Relaxed structures: Pm-3m TbMg(110) on P42/mnm RuO2(100)

2 cells of TbMg(110) on 3 of RuO2(100), with [1-10] along [01-1]; the film is strained by +2.1% and +0.5% in the plane and −0.4% along its normal. The learned potential PET-MAD placed the film on the substrate, for up to three pairs of terminations. DFT then relaxed up to 6 Å on each side of the interface, with the rest of the substrate held and the rest of the film rigid, and the same atoms of each slab alone.

The strained slab of Pm-3m TbMg(110) alone (10 Mg and 10 Tb atoms), relaxed in r2SCAN+rVV10:
20
Lattice="3.1103 4.4686 0 -6.2205 4.4686 0 0 0 24" pbc="T T F"
Mg 1.553 5.584 6.563
Mg -1.557 7.818 6.563
Tb 1.554 2.232 6.853
Tb -1.557 4.466 6.853
Tb 3.108 4.467 9.242
Tb -0.002 6.701 9.242
Mg -0.002 3.349 9.407
Mg -3.112 5.584 9.407
Tb 1.555 2.233 12.002
Tb -1.556 4.468 12.002
Mg 1.555 5.585 12.002
Mg -1.555 7.819 12.002
Mg 0.001 3.353 14.62
Mg -3.109 5.588 14.62
Tb 3.107 4.468 14.713
Tb -0.003 6.702 14.713
Tb 1.55 2.233 17.2
Tb -1.56 4.467 17.2
Mg 1.552 5.587 17.374
Mg -1.559 7.821 17.374
